Relaxed point defects in La3Ga5O12 (Ia-3d)

Each is one defect in a periodic cell, named by the atoms that it adds and removes. Nearby atoms may have rearranged, and its site needn't be the most stable one. Unless it was free, the lattice is the bulk crystal's, which may come from another functional.

One O vacancy (Ga20La12O47, charge +2), loosely relaxed in r2SCAN:
79
Lattice="6.3306 6.3306 -6.3306 6.3306 6.3306 6.3306 6.3306 -6.3306 -6.3306" pbc="T T T"
O 12.247 0.653 -10.812
Ga 11.031 0.017 -9.579
O 13.963 2.515 -9.104
O 9.896 1.33 -8.833
Ga 12.689 3.156 -7.906
O 8.8 3.965 -7.737
O 8.231 -0.35 -6.968
O 6.952 -4.476 -6.711
O 13.309 4.478 -6.741
Ga 12.575 -0.042 -6.601
O 12.09 1.855 -6.637
Ga 9.504 -1.553 -6.342
La 9.469 1.635 -6.349
La 15.81 4.744 -6.311
Ga 9.566 4.826 -6.231
O 6.985 1.885 -5.947
O 10.828 -0.322 -5.723
O 8.199 5.98 -5.721
O 14.522 6.734 -5.689
O 8.874 -2.718 -5.031
O 15.115 2.703 -4.981
O 10.133 3.552 -5.045
La 6.347 -3.15 -4.758
Ga 6.321 3.172 -4.753
La 12.632 3.338 -4.738
O 6.745 -0.629 -4.489
O 12.26 5.712 -4.454
O 9.124 1.289 -3.838
O 16.169 5.045 -3.824
O 9.895 7.632 -3.788
O 5.003 2.533 -3.565
O 7.63 3.787 -3.578
O 13.957 8.902 -3.529
Ga 9.476 -3.161 -3.163
La 4.796 0.048 -3.232
Ga 7.924 0.01 -3.191
La 11.06 -0.034 -3.182
Ga 9.493 3.141 -3.158
La 7.925 6.317 -3.23
La 14.231 6.362 -3.16
Ga 15.803 3.151 -3.148
Ga 11.068 6.335 -3.145
O 5.051 -2.561 -2.753
O 11.403 2.468 -2.826
O 13.961 3.782 -2.758
O 9.891 5.017 -2.552
O 9.129 -1.263 -2.537
O 2.779 1.1 -2.375
O 5.894 5.656 -1.998
O 6.745 0.66 -1.899
O 12.264 6.964 -1.866
La 6.342 3.149 -1.6
Ga 12.661 3.121 -1.585
La 12.547 9.428 -1.57
O 8.857 2.773 -1.31
O 3.799 3.577 -1.307
O 10.085 9.097 -1.274
O 10.757 0.374 -0.673
O 4.511 -0.36 -0.603
O 8.141 6.714 -0.616
O 12.03 4.451 -0.423
Ga 6.354 0.044 -0.021
Ga 12.601 0.021 0.017
La 3.203 1.636 0.037
Ga 9.483 1.571 -0.033
La 9.501 4.75 -0.02
Ga 12.669 6.314 -0.017
Ga 9.449 7.901 0.02
O 5.737 1.912 0.395
O 6.91 4.558 0.413
O 12.004 10.793 0.4
O 10.787 6.732 0.604
O 10.154 2.741 1.251
Ga 6.341 3.207 1.59
O 9.155 4.985 2.471
O 5.016 3.812 2.766
Ga 9.548 3.134 3.081
Ga 8.31 5.726 3.924
O 6.598 5.681 4.458

One O vacancy (Ga20La12O47, charge +1, atomic moments summing to 0.5 μB), loosely relaxed in r2SCAN:
79
Lattice="6.3306 6.3306 -6.3306 6.3306 6.3306 6.3306 6.3306 -6.3306 -6.3306" pbc="T T T"
O 12.244 0.643 -10.774
Ga 11.054 0.015 -9.491
O 13.962 2.543 -9.113
O 9.877 1.338 -8.84
Ga 12.673 3.199 -7.933
O 8.793 3.97 -7.764
O 8.197 -0.366 -7.005
O 6.947 -4.482 -6.717
O 12.006 1.924 -6.729
O 13.329 4.48 -6.743
Ga 9.461 -1.572 -6.355
Ga 12.622 0.024 -6.381
La 9.479 1.618 -6.368
Ga 9.544 4.818 -6.254
La 15.828 4.76 -6.325
Ga 18.936 6.343 -6.284
O 6.984 1.89 -5.948
O 10.734 -0.351 -5.716
O 8.196 5.975 -5.691
O 14.527 6.738 -5.694
O 10.117 3.549 -5.059
O 8.852 -2.75 -5.045
O 15.162 2.734 -4.994
La 6.339 -3.155 -4.77
La 12.658 3.243 -4.773
Ga 6.32 3.168 -4.745
O 6.762 -0.627 -4.493
O 12.263 5.679 -4.458
O 9.124 1.302 -3.838
O 16.2 5.055 -3.794
O 9.892 7.629 -3.784
O 5.007 2.526 -3.559
O 7.612 3.8 -3.562
O 13.96 8.881 -3.523
Ga 9.482 -3.153 -3.172
La 4.807 0.04 -3.219
Ga 7.943 0.01 -3.189
La 11.088 -0.025 -3.217
Ga 9.484 3.148 -3.168
Ga 15.811 3.156 -3.152
La 7.904 6.343 -3.167
Ga 11.067 6.316 -3.168
La 14.23 6.339 -3.181
O 5.046 -2.522 -2.794
O 11.391 2.492 -2.825
O 13.967 3.764 -2.77
O 9.879 5.018 -2.557
O 9.138 -1.272 -2.548
O 2.783 1.104 -2.387
O 6.753 0.655 -1.9
O 5.911 5.716 -1.867
O 12.253 6.962 -1.881
Ga 12.66 3.121 -1.596
La 6.327 3.176 -1.58
La 12.555 9.439 -1.573
O 8.856 2.775 -1.316
O 3.783 3.556 -1.306
O 10.103 9.108 -1.281
O 10.772 0.388 -0.653
O 4.512 -0.375 -0.605
O 8.193 6.736 -0.64
O 12.031 4.449 -0.429
Ga 6.354 0.023 -0.019
La 3.202 1.605 0.038
Ga 9.487 1.579 -0.036
La 9.499 4.752 -0.024
Ga 12.668 6.316 -0.026
Ga 9.481 7.909 0.021
O 5.726 1.884 0.398
O 6.953 4.482 0.398
O 12.001 10.786 0.413
O 10.81 6.734 0.615
O 10.149 2.746 1.252
Ga 6.354 3.177 1.589
O 9.159 4.986 2.447
O 5.027 3.798 2.753
Ga 9.54 3.141 3.08
Ga 8.255 5.774 3.83
O 6.591 5.665 4.49

One La vacancy (Ga20La11O48, charge -3), loosely relaxed in r2SCAN:
79
Lattice="6.3306 6.3306 -6.3306 6.3306 6.3306 6.3306 6.3306 -6.3306 -6.3306" pbc="T T T"
O 12.167 0.682 -10.893
Ga 9.496 -3.159 -9.477
Ga 11.204 -0.002 -9.5
O 13.957 2.714 -9.081
O 9.913 1.286 -8.896
Ga 12.667 3.201 -7.899
O 8.857 3.516 -7.653
O 8.221 -0.403 -6.988
O 6.973 -4.462 -6.76
O 12.012 1.907 -6.717
O 13.302 4.484 -6.688
La 9.516 1.566 -6.35
Ga 9.493 4.727 -6.371
Ga 9.517 -1.596 -6.342
La 15.843 4.762 -6.316
Ga 6.357 6.308 -6.292
O 6.972 1.846 -5.982
O 8.202 5.91 -5.886
O 10.787 -0.395 -5.678
O 14.552 6.733 -5.683
O 10.15 3.546 -5.077
O 8.853 -2.741 -5.039
O 15.188 2.811 -5.015
Ga 6.336 3.127 -4.769
La 6.353 -3.286 -4.7
La 12.649 3.184 -4.737
O 6.736 -0.621 -4.459
O 12.247 5.727 -4.458
O 13.025 0.665 -4.441
O 9.992 7.721 -3.856
O 9.133 1.273 -3.834
O 16.243 5.042 -3.773
O 5.017 2.517 -3.581
O 7.629 3.614 -3.589
O 13.938 8.842 -3.572
La 4.747 -0.003 -3.17
Ga 7.935 -0.003 -3.171
La 11.078 -0.004 -3.169
Ga 9.473 3.206 -3.19
Ga 10.955 6.329 -3.171
La 14.244 6.329 -3.172
Ga 9.472 9.451 -3.148
O 5.017 -2.521 -2.756
O 11.374 2.508 -2.777
O 13.939 3.817 -2.767
O 9.133 -1.276 -2.505
O 2.762 1.288 -2.549
O 9.994 4.936 -2.487
O 6.737 0.618 -1.882
O 12.247 6.933 -1.883
O 5.835 5.647 -1.775
Ga 12.642 3.172 -1.575
La 6.355 3.288 -1.638
La 12.643 9.479 -1.604
O 8.854 2.74 -1.3
O 3.774 3.509 -1.282
O 10.146 9.11 -1.261
O 10.787 0.393 -0.66
O 4.481 -0.415 -0.65
O 8.201 6.749 -0.452
O 12.056 4.442 -0.348
La 9.475 4.8 -0.126
Ga 6.333 0.022 0.002
Ga 9.518 1.595 0.003
Ga 12.662 6.307 -0.012
Ga 6.356 6.352 -0.046
Ga 9.493 7.93 0.034
La 3.144 1.533 0.116
O 5.726 1.887 0.337
O 6.974 4.46 0.421
O 12.013 10.753 0.38
O 10.812 6.743 0.643
O 10.104 2.821 1.274
Ga 6.312 3.156 1.566
O 9.092 5.04 2.54
O 5.041 3.818 2.767
Ga 9.496 3.157 3.139
Ga 7.896 6.329 3.16
O 6.697 5.665 4.435

One La vacancy (Ga20La11O48, charge -2, atomic moments summing to 0.9 μB), loosely relaxed in r2SCAN:
79
Lattice="6.3306 6.3306 -6.3306 6.3306 6.3306 6.3306 6.3306 -6.3306 -6.3306" pbc="T T T"
O 12.184 0.677 -10.878
Ga 9.501 -3.157 -9.483
Ga 11.185 -0.001 -9.5
O 13.964 2.71 -9.079
O 9.914 1.285 -8.889
Ga 12.66 3.196 -7.898
O 8.86 3.521 -7.65
O 8.215 -0.404 -6.985
O 6.966 -4.46 -6.753
O 12.013 1.899 -6.718
O 13.3 4.48 -6.693
Ga 12.679 0.02 -6.363
La 9.509 1.566 -6.353
Ga 9.5 4.726 -6.366
Ga 9.512 -1.594 -6.344
La 15.839 4.765 -6.315
Ga 6.349 6.309 -6.305
O 6.969 1.848 -5.977
O 8.193 5.909 -5.885
O 10.793 -0.398 -5.691
O 14.546 6.734 -5.687
O 10.147 3.547 -5.069
O 8.861 -2.749 -5.041
O 15.19 2.807 -5.019
Ga 6.331 3.134 -4.772
La 6.36 -3.255 -4.707
La 12.652 3.185 -4.739
O 6.732 -0.627 -4.461
O 12.246 5.719 -4.457
O 13.029 0.66 -4.442
O 9.13 1.27 -3.828
O 16.245 5.043 -3.779
O 9.981 7.71 -3.85
O 5.023 2.521 -3.579
O 7.636 3.619 -3.591
O 13.944 8.845 -3.571
La 4.745 0 -3.166
Ga 7.926 -0.003 -3.171
La 11.081 -0.002 -3.168
Ga 9.475 3.19 -3.192
Ga 10.978 6.329 -3.172
La 14.246 6.329 -3.172
Ga 9.474 9.466 -3.147
O 5.022 -2.522 -2.76
O 11.365 2.525 -2.773
O 13.945 3.814 -2.767
O 9.13 -1.274 -2.511
O 2.762 1.292 -2.543
O 9.98 4.949 -2.493
O 6.735 0.625 -1.879
O 12.245 6.94 -1.884
O 5.85 5.65 -1.789
Ga 12.648 3.175 -1.575
La 6.363 3.255 -1.632
La 12.65 9.475 -1.6
O 8.862 2.747 -1.299
O 3.787 3.522 -1.288
O 10.143 9.11 -1.27
O 4.476 -0.411 -0.646
O 10.795 0.396 -0.647
O 8.192 6.749 -0.453
O 12.041 4.449 -0.362
La 9.468 4.789 -0.089
Ga 6.33 0.017 0.003
Ga 9.514 1.593 0.004
Ga 12.659 6.312 -0.013
Ga 9.499 7.931 0.029
La 3.137 1.54 0.08
O 5.712 1.88 0.35
O 6.967 4.458 0.414
O 12.014 10.761 0.38
O 10.807 6.739 0.641
O 10.119 2.807 1.28
Ga 6.319 3.153 1.565
O 9.094 5.037 2.535
O 5.034 3.802 2.763
Ga 9.5 3.155 3.144
Ga 7.905 6.33 3.159
O 6.701 5.669 4.434

One Ga vacancy (Ga19La12O48, charge -3), loosely relaxed in r2SCAN:
79
Lattice="6.3306 6.3306 -6.3306 6.3306 6.3306 6.3306 6.3306 -6.3306 -6.3306" pbc="T T T"
O 12.284 0.61 -10.794
Ga 9.482 -3.153 -9.477
Ga 11.079 0 -9.497
O 13.915 2.55 -9.1
O 9.873 1.297 -8.886
Ga 12.635 3.147 -7.927
O 8.859 3.553 -7.636
O 8.243 -0.396 -6.948
O 13.362 4.43 -6.833
O 6.968 -4.47 -6.719
O 11.998 1.885 -6.716
La 9.473 1.576 -6.361
Ga 9.524 -1.569 -6.35
Ga 6.363 0.037 -6.322
Ga 12.676 0.019 -6.345
Ga 9.509 4.735 -6.34
La 15.808 4.756 -6.302
Ga 6.345 6.311 -6.319
Ga 12.694 6.293 -6.34
O 7.031 1.901 -5.829
O 10.814 -0.382 -5.696
O 8.208 5.909 -5.731
O 14.574 6.726 -5.715
O 8.796 -2.663 -5.067
O 15.19 2.777 -5.027
O 10.096 3.535 -5.037
La 12.613 3.253 -4.752
La 6.35 -3.193 -4.742
Ga 6.304 3.183 -4.735
O 12.469 5.52 -4.629
O 13.055 0.626 -4.458
O 6.714 -0.626 -4.45
O 9.688 7.794 -3.976
O 9.113 1.282 -3.793
O 16.203 5.033 -3.775
O 7.584 3.781 -3.561
O 13.949 8.895 -3.587
O 5.015 2.53 -3.547
Ga 9.465 -3.156 -3.204
La 4.736 -0.003 -3.168
Ga 7.914 -0.001 -3.167
La 11.087 -0.004 -3.165
La 8.141 6.332 -3.168
La 14.014 6.334 -3.165
Ga 9.464 3.155 -3.128
O 5.014 -2.531 -2.783
O 11.359 2.503 -2.75
O 13.949 3.767 -2.746
O 9.112 -1.284 -2.539
O 2.771 1.293 -2.54
O 9.687 4.866 -2.353
O 6.714 0.624 -1.883
O 5.954 5.72 -1.869
O 12.468 7.14 -1.703
La 6.353 3.193 -1.587
Ga 12.65 3.156 -1.572
La 12.612 9.407 -1.583
O 8.797 2.663 -1.264
O 3.829 3.55 -1.281
O 10.095 9.125 -1.295
O 4.468 -0.418 -0.663
O 10.814 0.383 -0.636
O 8.209 6.751 -0.603
O 12.063 4.459 -0.372
La 9.55 4.746 -0.082
Ga 9.524 1.569 0.018
Ga 9.509 7.925 0.008
La 3.218 1.583 0.087
O 5.732 1.872 0.369
O 6.969 4.47 0.387
O 11.999 10.776 0.384
O 10.799 6.748 0.662
O 10.161 2.779 1.28
Ga 6.32 3.173 1.568
O 9.101 5.036 2.54
O 5.029 3.826 2.747
Ga 9.482 3.152 3.145
Ga 7.914 6.33 3.164
O 6.726 5.705 4.457

One Ga vacancy (Ga19La12O48, charge -2, atomic moments summing to 0.9 μB), relaxed in r2SCAN:
79
Lattice="6.3306 6.3306 -6.3306 6.3306 6.3306 6.3306 6.3306 -6.3306 -6.3306" pbc="T T T"
O 12.288 0.615 -10.79
Ga 9.482 -3.153 -9.483
Ga 11.079 0 -9.497
O 13.924 2.551 -9.096
O 9.873 1.293 -8.882
Ga 12.634 3.152 -7.924
O 8.858 3.555 -7.631
O 8.23 -0.403 -6.942
O 13.351 4.437 -6.812
O 6.968 -4.465 -6.72
O 12.006 1.878 -6.721
La 9.485 1.573 -6.364
Ga 9.523 -1.573 -6.344
Ga 6.357 0.018 -6.307
Ga 9.511 4.736 -6.336
La 15.816 4.758 -6.299
Ga 6.345 6.318 -6.318
O 7.02 1.893 -5.851
O 10.812 -0.386 -5.698
O 8.212 5.916 -5.721
O 14.56 6.734 -5.722
O 8.809 -2.688 -5.058
O 15.19 2.775 -5.031
O 10.112 3.536 -5.039
La 12.631 3.21 -4.751
La 6.341 -3.191 -4.742
Ga 6.305 3.178 -4.738
O 12.459 5.543 -4.622
O 13.059 0.625 -4.462
O 6.715 -0.636 -4.446
O 9.704 7.787 -3.941
O 9.11 1.277 -3.804
O 16.204 5.036 -3.78
O 5.017 2.532 -3.55
O 7.595 3.779 -3.566
O 13.946 8.89 -3.581
Ga 9.469 -3.141 -3.182
La 4.733 -0.002 -3.167
Ga 7.913 -0.002 -3.166
La 11.092 -0.002 -3.165
Ga 9.47 3.137 -3.152
La 8.088 6.332 -3.167
La 14.065 6.331 -3.167
O 5.016 -2.533 -2.781
O 11.361 2.502 -2.758
O 13.947 3.772 -2.751
O 9.11 -1.281 -2.529
O 2.77 1.295 -2.538
O 9.706 4.871 -2.389
O 6.715 0.634 -1.885
O 5.957 5.715 -1.874
O 12.459 7.118 -1.708
La 6.344 3.192 -1.588
Ga 12.646 3.159 -1.575
La 12.63 9.452 -1.582
O 8.81 2.689 -1.275
O 3.821 3.552 -1.285
O 10.111 9.124 -1.293
O 4.465 -0.409 -0.66
O 10.812 0.387 -0.634
O 8.212 6.744 -0.612
O 12.043 4.459 -0.379
Ga 6.356 -0.02 -0.023
La 3.2 1.583 0.045
Ga 9.522 1.573 0.011
La 9.531 4.747 -0.04
Ga 6.345 6.343 -0.015
Ga 9.511 7.924 0.004
O 5.712 1.871 0.375
O 6.968 4.465 0.388
O 12.008 10.782 0.389
O 10.797 6.739 0.659
O 10.152 2.777 1.284
Ga 6.316 3.171 1.572
O 9.099 5.034 2.538
O 5.029 3.826 2.755
Ga 9.482 3.152 3.151
Ga 7.914 6.331 3.164
O 6.729 5.705 4.46

One interstitial O atom (Ga20La12O49, charge -2), loosely relaxed in r2SCAN:
81
Lattice="6.3306 6.3306 -6.3306 6.3306 6.3306 6.3306 6.3306 -6.3306 -6.3306" pbc="T T T"
O 12.231 0.356 -11.012
Ga 9.518 -3.128 -9.503
Ga 9.497 3.172 -9.466
Ga 11.112 0.136 -9.442
O 12.23 1.594 -9.084
O 14.177 2.796 -9.06
O 9.684 1.296 -8.791
Ga 12.595 3.041 -7.953
O 8.835 3.583 -7.603
O 8.184 -0.413 -6.968
O 13.259 4.419 -6.752
O 6.975 -4.468 -6.745
O 11.953 1.877 -6.527
Ga 9.491 -1.586 -6.359
La 15.849 4.757 -6.358
Ga 6.331 -0.044 -6.314
Ga 12.625 0.001 -6.333
La 9.473 1.59 -6.317
Ga 9.522 4.76 -6.334
O 6.961 1.837 -5.927
O 10.76 -0.408 -5.672
O 8.234 5.942 -5.736
O 14.528 6.708 -5.72
O 8.892 -2.769 -5.071
O 15.209 2.798 -5.04
O 10.128 3.585 -5.026
Ga 6.328 3.176 -4.774
La 12.668 3.2 -4.745
La 6.309 -3.31 -4.636
O 6.746 -0.654 -4.451
O 13.074 0.642 -4.451
O 12.236 5.699 -4.472
O 9.088 1.335 -3.803
O 16.24 5.085 -3.77
O 9.908 7.642 -3.82
O 5.042 2.544 -3.578
O 7.609 3.823 -3.586
O 13.943 8.862 -3.587
La 4.757 -0.014 -3.172
Ga 7.933 -0.002 -3.171
La 11.097 0.07 -3.167
Ga 9.47 3.219 -3.173
Ga 11.038 6.321 -3.173
La 14.234 6.309 -3.182
La 7.799 6.495 -3.146
O 11.358 2.583 -2.761
O 4.955 -2.362 -2.725
O 13.962 3.803 -2.745
O 9.2 -1.2 -2.527
O 2.781 1.302 -2.547
O 9.835 5.066 -2.51
O 6.739 0.631 -1.883
O 12.249 6.919 -1.869
O 5.884 5.549 -1.795
La 6.334 3.193 -1.601
Ga 12.66 3.18 -1.55
La 12.667 9.431 -1.61
O 8.852 2.782 -1.289
O 3.798 3.543 -1.307
O 10.212 9.1 -1.278
O 10.771 0.406 -0.718
O 4.47 -0.368 -0.639
O 8.18 6.769 -0.621
O 11.999 4.438 -0.347
Ga 6.334 -0.028 -0.029
La 3.161 1.584 0.002
Ga 9.498 1.572 -0.018
La 9.482 4.751 0.004
Ga 9.508 7.933 -0.009
O 12.017 10.698 0.285
O 5.707 1.875 0.374
O 6.983 4.47 0.41
O 10.779 6.722 0.637
O 10.115 2.736 1.31
Ga 6.34 3.165 1.561
O 9.08 5.035 2.504
O 5.061 3.83 2.751
Ga 3.246 3.232 3.133
Ga 7.93 6.338 3.15
O 6.74 5.674 4.427
Ga 6.362 6.268 6.244

One interstitial O atom (Ga20La12O49, charge -1, atomic moments summing to 0.9 μB), loosely relaxed in r2SCAN:
81
Lattice="6.3306 6.3306 -6.3306 6.3306 6.3306 6.3306 6.3306 -6.3306 -6.3306" pbc="T T T"
O 12.282 0.41 -10.927
Ga 9.504 -3.145 -9.503
Ga 11.092 0.037 -9.452
Ga 9.497 3.18 -9.47
O 14.106 2.742 -9.117
O 12.136 1.595 -9.042
O 9.742 1.279 -8.806
Ga 12.627 3.126 -7.95
O 8.849 3.572 -7.608
O 8.183 -0.403 -6.975
O 6.968 -4.455 -6.718
O 13.284 4.442 -6.739
O 11.978 1.888 -6.613
Ga 9.492 -1.579 -6.363
La 15.844 4.753 -6.351
Ga 12.633 -0.008 -6.338
La 9.46 1.587 -6.306
Ga 9.525 4.755 -6.333
O 6.955 1.856 -5.93
O 10.769 -0.394 -5.691
O 8.232 5.936 -5.723
O 14.536 6.719 -5.712
O 8.883 -2.759 -5.07
O 15.199 2.784 -5.045
O 10.136 3.573 -5.027
Ga 6.331 3.183 -4.761
La 6.307 -3.193 -4.696
La 12.666 3.185 -4.749
O 6.732 -0.644 -4.462
O 13.059 0.643 -4.465
O 12.245 5.695 -4.467
O 9.09 1.319 -3.799
O 16.223 5.056 -3.792
O 9.886 7.632 -3.812
O 5.04 2.547 -3.573
O 7.622 3.819 -3.572
O 13.953 8.862 -3.571
La 4.742 0.013 -3.175
Ga 7.923 -0.008 -3.173
La 11.09 0.04 -3.17
Ga 9.487 3.196 -3.168
Ga 11.049 6.327 -3.175
La 14.231 6.317 -3.18
La 7.863 6.381 -3.14
O 11.365 2.56 -2.761
O 13.952 3.804 -2.756
O 4.973 -2.358 -2.728
O 9.168 -1.231 -2.529
O 2.763 1.303 -2.542
O 9.856 5.054 -2.516
O 6.734 0.626 -1.881
O 12.249 6.945 -1.877
O 5.897 5.537 -1.814
La 6.336 3.16 -1.584
Ga 12.661 3.176 -1.558
La 12.662 9.466 -1.601
O 8.869 2.777 -1.285
O 3.793 3.547 -1.31
O 10.179 9.105 -1.295
O 10.791 0.401 -0.68
O 4.471 -0.371 -0.634
O 8.178 6.755 -0.648
O 12.004 4.452 -0.366
Ga 6.334 -0.015 -0.018
La 3.166 1.587 0
Ga 9.512 1.576 -0.002
La 9.479 4.754 0.014
Ga 12.656 6.311 0.001
Ga 9.495 7.93 -0.021
O 12.023 10.741 0.325
O 5.705 1.87 0.393
O 6.985 4.463 0.406
O 10.776 6.729 0.625
O 10.139 2.748 1.316
Ga 6.347 3.165 1.571
O 9.083 5.04 2.506
O 5.054 3.818 2.753
Ga 3.226 3.213 3.129
Ga 7.918 6.339 3.143
O 6.737 5.692 4.439
Ga 6.365 6.295 6.268

One interstitial La atom (Ga20La13O48, charge +3), loosely relaxed in r2SCAN:
81
Lattice="6.3306 6.3306 -6.3306 6.3306 6.3306 6.3306 6.3306 -6.3306 -6.3306" pbc="T T T"
O 12.319 0.352 -10.932
La 11.349 1.236 -9.107
O 13.943 2.49 -9.141
O 9.315 1.544 -8.601
Ga 12.869 3.381 -7.896
O 8.75 3.744 -7.561
O 8.171 -0.455 -6.95
O 12.119 1.896 -6.891
O 7.001 -4.372 -6.716
O 13.365 4.564 -6.645
Ga 9.558 -1.544 -6.407
La 15.769 4.781 -6.366
Ga 9.559 4.809 -6.305
La 9.389 1.629 -6.206
O 7.007 1.758 -6.033
O 10.847 -0.297 -5.841
O 5.748 4.345 -5.735
O 8.272 6.011 -5.704
O 14.523 6.789 -5.678
O 8.94 -2.702 -5.044
O 15.182 2.78 -5.028
O 10.185 3.583 -5.032
La 6.539 -2.928 -4.82
Ga 6.573 2.901 -4.751
La 12.636 3.195 -4.753
O 6.717 -0.569 -4.457
O 12.245 5.715 -4.475
O 13.043 0.701 -4.408
Ga 5.284 4.926 -3.946
O 9.082 1.304 -3.76
O 16.143 5.093 -3.833
O 9.945 7.667 -3.811
O 5.124 2.846 -3.574
O 7.752 3.734 -3.607
O 13.781 8.978 -3.595
La 8.085 6.277 -3.228
La 14.197 6.314 -3.174
Ga 11.107 6.359 -3.168
La 4.747 -0.028 -3.116
Ga 7.902 0.019 -3.129
La 11.039 0.016 -3.143
Ga 9.578 3.172 -3.113
Ga 15.714 3.174 -3.145
O 11.373 2.506 -2.773
O 13.904 3.814 -2.786
O 5.141 -2.55 -2.743
O 9.025 -1.313 -2.509
O 2.813 1.322 -2.54
O 9.956 5.04 -2.5
O 5.989 5.468 -2.229
O 6.709 0.672 -1.871
O 12.252 6.998 -1.869
Ga 12.631 3.18 -1.596
La 12.593 9.496 -1.58
La 6.444 3.13 -1.522
O 3.807 3.575 -1.353
O 10.101 9.115 -1.289
O 8.946 2.797 -1.218
O 4.522 -0.365 -0.649
O 10.812 0.382 -0.622
O 8.201 6.704 -0.63
O 11.969 4.471 -0.417
Ga 0.102 0.101 -0.102
Ga 12.629 6.298 -0.07
Ga 6.334 0.09 0.048
La 3.222 1.632 -0.007
Ga 9.496 7.922 0.022
Ga 9.555 1.589 0.086
La 9.521 4.752 0.058
Ga 6.427 6.368 0.138
O 5.657 1.93 0.404
O 6.946 4.523 0.396
O 10.802 6.754 0.67
O 10.179 2.672 1.509
Ga 6.197 3.269 1.566
O 9.065 5.101 2.53
O 4.97 3.908 2.796
Ga 3.184 3.169 3.163
Ga 9.159 3.335 3.218
Ga 7.904 6.405 3.203
O 6.71 5.732 4.466

One interstitial La atom (Ga20La13O48, charge +4, atomic moments summing to 0.9 μB), loosely relaxed in r2SCAN:
81
Lattice="6.3306 6.3306 -6.3306 6.3306 6.3306 6.3306 6.3306 -6.3306 -6.3306" pbc="T T T"
O 12.325 0.389 -10.925
La 11.263 1.185 -9.073
O 13.906 2.474 -9.136
O 9.229 1.803 -8.435
Ga 12.821 3.36 -7.897
O 8.705 3.833 -7.628
O 8.204 -0.439 -6.979
O 12.077 1.866 -6.894
O 7.009 -4.393 -6.735
O 13.348 4.543 -6.654
Ga 9.548 -1.571 -6.404
La 15.759 4.77 -6.37
Ga 9.617 4.809 -6.245
La 9.409 1.561 -6.082
O 7.029 1.763 -6.032
O 10.846 -0.335 -5.819
O 5.751 4.36 -5.744
O 8.279 5.964 -5.709
O 14.529 6.781 -5.686
O 8.919 -2.724 -5.048
O 15.196 2.795 -5.014
O 10.203 3.562 -5.028
La 6.516 -2.966 -4.822
Ga 6.581 2.914 -4.758
La 12.661 3.189 -4.742
O 6.731 -0.586 -4.456
O 12.273 5.725 -4.465
O 13.032 0.706 -4.403
Ga 5.29 4.938 -3.963
O 16.151 5.153 -3.805
O 9.936 7.66 -3.812
O 9.101 1.284 -3.706
O 5.123 2.869 -3.583
O 7.768 3.729 -3.607
O 13.774 8.986 -3.63
La 8.072 6.282 -3.203
Ga 11.105 6.357 -3.173
La 14.207 6.373 -3.18
La 4.757 -0.006 -3.142
Ga 7.904 -0.006 -3.114
La 11.057 -0.004 -3.109
Ga 9.585 3.168 -3.081
Ga 15.716 3.189 -3.129
O 5.091 -2.58 -2.757
O 11.385 2.51 -2.767
O 13.914 3.85 -2.785
O 9.028 -1.332 -2.497
O 2.818 1.328 -2.544
O 9.96 5.04 -2.506
O 5.979 5.471 -2.237
O 6.707 0.668 -1.872
O 12.263 6.986 -1.872
Ga 12.649 3.19 -1.597
La 12.552 9.449 -1.593
La 6.45 3.131 -1.533
O 3.818 3.562 -1.349
O 10.098 9.107 -1.293
O 8.949 2.794 -1.217
O 4.53 -0.381 -0.65
O 10.825 0.366 -0.628
O 8.203 6.716 -0.616
O 11.988 4.475 -0.414
Ga 0.108 0.084 -0.103
Ga 12.655 6.292 -0.06
Ga 6.343 0.087 0.039
La 3.216 1.622 -0.015
La 9.532 4.772 0.003
Ga 9.502 7.928 0.032
Ga 9.558 1.575 0.057
Ga 6.431 6.36 0.148
O 5.649 1.922 0.388
O 6.946 4.52 0.384
O 10.821 6.765 0.663
O 10.166 2.644 1.498
Ga 6.174 3.274 1.544
O 9.074 5.141 2.473
O 4.961 3.896 2.794
Ga 9.165 3.372 3.06
Ga 3.167 3.166 3.16
Ga 7.911 6.422 3.19
O 6.766 5.683 4.469
